Relaxed point defects in Mg2CdSe3 (Cc)

Each is one defect in a periodic cell, named by the atoms that it adds and removes. Nearby atoms may have rearranged, and its site needn't be the most stable one. Unless it was free, the lattice is the bulk crystal's, which may come from another functional.

Ge in place of one Cd atom (Cd7GeMg16Se24, charge +2), relaxed in r2SCAN+rVV10:
48
Lattice="6.1136 -6.3454 -6.9047 6.1136 6.3454 -6.9047 8.5395 -6.3454 6.9172" pbc="T T T"
Mg 11.053 -1.059 -10.401
Se 9.791 -3.12 -9.54
Se 13.445 -1.121 -9.543
Se 9.882 1.061 -9.544
Mg 9.779 -3.229 -6.989
Mg 9.767 1.112 -6.994
Mg 6.176 -5.337 -6.944
Mg 13.454 -5.27 -6.868
Cd 13.432 -1.083 -6.901
Mg 6.182 3.212 -6.939
Se 8.553 -5.246 -6.075
Se 8.386 -1.063 -6.129
Se 12.149 1.087 -6.102
Se 15.902 -5.231 -6.045
Se 12.139 -3.226 -6.033
Se 8.54 3.099 -6.013
Mg 12.193 -3.181 -3.479
Cd 12.188 1.063 -3.46
Mg 12.163 -7.39 -3.401
Cd 8.573 -5.283 -3.42
Cd 15.92 -5.166 -3.414
Mg 4.949 -3.139 -3.405
Mg 8.494 -1.053 -3.415
Mg 8.585 3.164 -3.447
Cd 4.933 1.008 -3.347
Se 10.925 -1.118 -2.685
Se 14.587 -3.09 -2.554
Se 3.63 -1.133 -2.601
Se 10.981 -9.459 -2.543
Se 11.071 -5.275 -2.531
Se 7.323 -3.117 -2.538
Se 7.417 1.069 -2.537
Se 14.67 -7.441 -2.397
Mg 10.958 -9.466 -0.01
Ge 14.662 -7.41 -0.007
Mg 10.954 -5.338 -0.002
Mg 7.353 -3.192 0.036
Cd 10.968 -1.09 -0.034
Cd 3.741 -1.085 0.067
Se 13.54 -9.379 0.814
Se 13.542 -5.444 0.778
Se 9.816 -7.405 0.926
Se 9.776 -3.255 0.933
Se 13.479 -1.062 0.86
Se 6.249 -1.06 0.961
Mg 9.747 -7.389 3.478
Mg 9.809 -3.254 3.486
Se 8.571 -5.287 4.348

Ge in place of one Cd atom (Cd15GeMg32Se48), relaxed in r2SCAN+rVV10:
96
Lattice="-14.6531 0 -0.0125 -7.3265 12.6908 -0.0062 4.9006 0 -13.8157" pbc="T T T"
Ge -9.726 5.264 -13.809
Cd -2.415 5.266 -13.818
Se -7.324 1.121 -13.021
Se 0.002 1.088 -13.017
Se -11.006 7.5 -13.026
Se -3.632 7.476 -13.015
Se -11.029 3.046 -12.938
Se -3.643 3.087 -12.934
Se -7.132 5.295 -12.918
Se 0.091 5.289 -12.934
Se -7.331 9.445 -12.937
Se -14.651 9.473 -12.945
Se -10.897 11.637 -12.936
Se -3.569 11.624 -12.93
Cd -7.295 1.083 -10.374
Cd 0.044 1.07 -10.372
Mg -10.964 3.145 -10.376
Mg -3.625 3.152 -10.37
Mg -7.285 5.293 -10.366
Mg 0.014 5.293 -10.371
Cd -10.955 7.424 -10.375
Cd -3.627 7.423 -10.368
Mg -14.615 9.505 -10.383
Mg -7.296 9.497 -10.374
Mg -10.971 11.643 -10.378
Mg -3.645 11.632 -10.372
Se -12.209 5.231 -9.573
Se -15.871 11.58 -9.574
Se -8.545 11.577 -9.566
Se 2.533 1.043 -9.468
Se -4.801 1.056 -9.478
Se -8.557 3.246 -9.492
Se -1.219 3.23 -9.483
Se -4.868 5.231 -9.543
Se -8.461 7.395 -9.485
Se -1.129 7.406 -9.478
Se -12.212 9.59 -9.49
Se -4.894 9.582 -9.481
Mg -12.199 1.042 -6.925
Mg -4.876 1.052 -6.917
Mg -8.528 3.19 -6.927
Mg -1.194 3.187 -6.918
Cd -12.187 5.265 -6.919
Cd -4.864 5.266 -6.9
Mg -15.863 7.399 -6.93
Mg -8.544 7.396 -6.923
Mg -12.182 9.541 -6.929
Mg -4.859 9.533 -6.917
Cd -15.844 11.613 -6.928
Cd -8.519 11.613 -6.919
Se -9.775 1.111 -6.113
Se -2.449 1.112 -6.104
Se -13.433 7.464 -6.121
Se -6.119 7.459 -6.106
Se -13.442 3.097 -6.039
Se -6.128 3.103 -6.026
Se -9.692 5.288 -6.026
Se -2.363 5.289 -6.025
Se -17.108 9.453 -6.039
Se -9.782 9.453 -6.032
Se -13.352 11.635 -6.031
Se -6.026 11.631 -6.023
Cd -9.749 1.081 -3.466
Cd -2.423 1.074 -3.456
Mg -13.408 3.15 -3.478
Mg -6.092 3.153 -3.464
Mg -9.767 5.293 -3.465
Mg -2.446 5.294 -3.47
Cd -13.399 7.437 -3.474
Cd -6.09 7.427 -3.458
Mg -17.08 9.503 -3.475
Mg -9.748 9.5 -3.47
Mg -13.429 11.636 -3.472
Mg -6.102 11.643 -3.464
Se -14.662 5.238 -2.686
Se -7.342 5.234 -2.651
Se -18.33 11.582 -2.663
Se -11.004 11.574 -2.657
Se -7.254 1.051 -2.574
Se 0.072 1.058 -2.565
Se -11.01 3.239 -2.575
Se -3.685 3.237 -2.575
Se -10.912 7.403 -2.572
Se -3.592 7.403 -2.569
Se -14.676 9.584 -2.583
Se -7.347 9.591 -2.576
Mg -14.65 1.032 -0.019
Mg -7.314 1.037 -0.016
Mg -10.937 3.181 -0.011
Mg -3.669 3.174 -0.013
Mg -18.334 7.409 -0.023
Mg -10.949 7.412 -0.009
Mg -7.29 9.546 -0.016
Mg -14.63 9.552 -0.021
Cd -18.289 11.627 -0.016
Cd -10.962 11.599 -0.009

Ge in place of one Cd atom (Cd15GeMg32Se48, charge +1, atomic moments summing to 0.7 μB), relaxed in r2SCAN+rVV10:
96
Lattice="-14.6531 0 -0.0125 -7.3265 12.6908 -0.0062 4.9006 0 -13.8157" pbc="T T T"
Se -7.33 1.114 -13.006
Se 0.008 1.119 -13.003
Se -10.968 3.174 -12.977
Se -7.321 5.29 -12.976
Se -10.953 7.381 -13.04
Se -3.677 7.455 -13.007
Se -3.687 3.105 -12.935
Se 0.076 5.287 -12.915
Se -14.649 9.438 -12.944
Se -7.338 9.447 -12.932
Se -10.907 11.611 -12.935
Se -3.581 11.651 -12.927
Cd -7.292 1.062 -10.354
Cd 0.018 1.081 -10.35
Mg -3.644 3.146 -10.369
Mg -0.014 5.293 -10.355
Cd -3.64 7.434 -10.355
Mg -14.631 9.492 -10.379
Mg -7.292 9.514 -10.368
Mg -10.976 11.632 -10.372
Mg -3.65 11.646 -10.364
Mg -10.955 3.17 -10.348
Mg -7.326 5.293 -10.35
Cd -10.956 7.401 -10.321
Se -12.234 5.225 -9.568
Se -4.898 5.231 -9.579
Se -15.878 11.568 -9.573
Se -8.554 11.577 -9.565
Se -4.801 1.045 -9.477
Se 2.524 1.074 -9.485
Se -8.556 3.237 -9.494
Se -1.246 3.24 -9.472
Se -8.459 7.405 -9.488
Se -1.147 7.401 -9.466
Se -12.221 9.565 -9.501
Se -4.896 9.596 -9.481
Mg -4.883 1.042 -6.915
Mg -12.208 1.06 -6.924
Mg -8.52 3.188 -6.92
Mg -1.208 3.186 -6.91
Cd -12.186 5.261 -6.909
Cd -4.861 5.264 -6.917
Mg -15.881 7.399 -6.92
Mg -8.533 7.398 -6.915
Mg -12.189 9.528 -6.924
Mg -4.865 9.544 -6.916
Cd -15.855 11.612 -6.922
Cd -8.527 11.611 -6.915
Se -9.781 1.119 -6.119
Se -2.457 1.111 -6.108
Se -13.452 7.444 -6.103
Se -6.106 7.458 -6.112
Se -13.461 3.117 -6.017
Se -6.118 3.104 -6.035
Se -9.692 5.29 -6.04
Se -2.361 5.287 -6.003
Se -9.788 9.445 -6.038
Se -17.117 9.452 -6.038
Se -13.361 11.622 -6.035
Se -6.033 11.645 -6.029
Cd -9.748 1.074 -3.476
Cd -2.441 1.061 -3.47
Mg -13.399 3.123 -3.462
Mg -6.096 3.15 -3.472
Mg -9.752 5.292 -3.482
Mg -2.482 5.295 -3.455
Cd -6.093 7.429 -3.466
Cd -13.39 7.476 -3.469
Mg -17.094 9.512 -3.483
Mg -9.743 9.506 -3.477
Mg -13.434 11.647 -3.477
Mg -6.107 11.637 -3.471
Se -7.334 5.233 -2.652
Se -18.338 11.587 -2.659
Se -11.013 11.566 -2.651
Se -7.261 1.055 -2.564
Se 0.055 1.058 -2.566
Se -11.01 3.249 -2.584
Se -3.685 3.234 -2.573
Se -14.664 5.245 -2.563
Se -10.913 7.395 -2.58
Se -3.59 7.407 -2.565
Se -14.691 9.589 -2.579
Se -7.348 9.587 -2.568
Mg -14.631 1.031 -0.034
Mg -7.329 1.043 -0.007
Mg -10.97 3.153 -0.04
Mg -3.691 3.203 -0.027
Ge -14.65 5.272 -0.018
Cd -7.321 5.265 -0.01
Mg -18.35 7.377 -0.037
Mg -10.983 7.433 -0.035
Mg -14.615 9.546 -0.032
Mg -7.312 9.537 -0.007
Cd -18.304 11.611 -0.019
Cd -10.977 11.613 -0.012

Ge in place of one Cd atom (Cd7GeMg16Se24, charge +1, atomic moments summing to 0.7 μB), relaxed in HSE06:
48
Lattice="6.1136 -6.3454 -6.9047 6.1136 6.3454 -6.9047 8.5395 -6.3454 6.9172" pbc="T T T"
Mg 11.029 -1.056 -10.388
Se 13.437 -1.118 -9.551
Se 9.772 -3.113 -9.514
Se 9.86 1.055 -9.513
Mg 9.8 -3.191 -6.954
Mg 9.794 1.083 -6.956
Mg 6.144 -5.309 -6.935
Mg 13.457 -5.292 -6.908
Ge 6.135 -1.077 -6.928
Cd 13.439 -1.082 -6.907
Mg 6.153 3.193 -6.933
Se 8.545 -5.23 -6.095
Se 15.891 -5.236 -6.082
Se 8.546 -1.055 -6.08
Se 12.195 1.109 -6.104
Se 12.182 -3.245 -6.035
Se 8.533 3.092 -6.027
Mg 12.187 -7.395 -3.452
Mg 12.215 -3.194 -3.476
Mg 8.54 -1.053 -3.454
Cd 12.206 1.075 -3.459
Mg 8.57 3.157 -3.462
Cd 8.558 -5.274 -3.444
Cd 15.902 -5.221 -3.443
Mg 4.92 -3.168 -3.444
Cd 4.91 1.041 -3.413
Se 10.964 -1.118 -2.669
Se 10.972 -9.45 -2.567
Se 11.06 -5.289 -2.562
Se 7.312 -3.103 -2.572
Se 14.612 -3.104 -2.564
Se 3.639 -1.124 -2.636
Se 7.403 1.054 -2.571
Se 14.651 -7.453 -2.545
Mg 10.974 -9.481 -0.019
Mg 10.97 -5.32 -0.017
Mg 7.353 -3.163 -0.003
Cd 3.685 -1.082 0.02
Cd 11 -1.088 -0.019
Se 13.451 -9.495 0.847
Se 13.466 -5.335 0.786
Se 9.822 -7.402 0.902
Se 9.765 -3.25 0.898
Se 6.195 -1.057 0.901
Se 13.501 -1.059 0.873
Mg 9.753 -7.395 3.46
Mg 9.794 -3.226 3.456
Se 8.589 -5.288 4.341
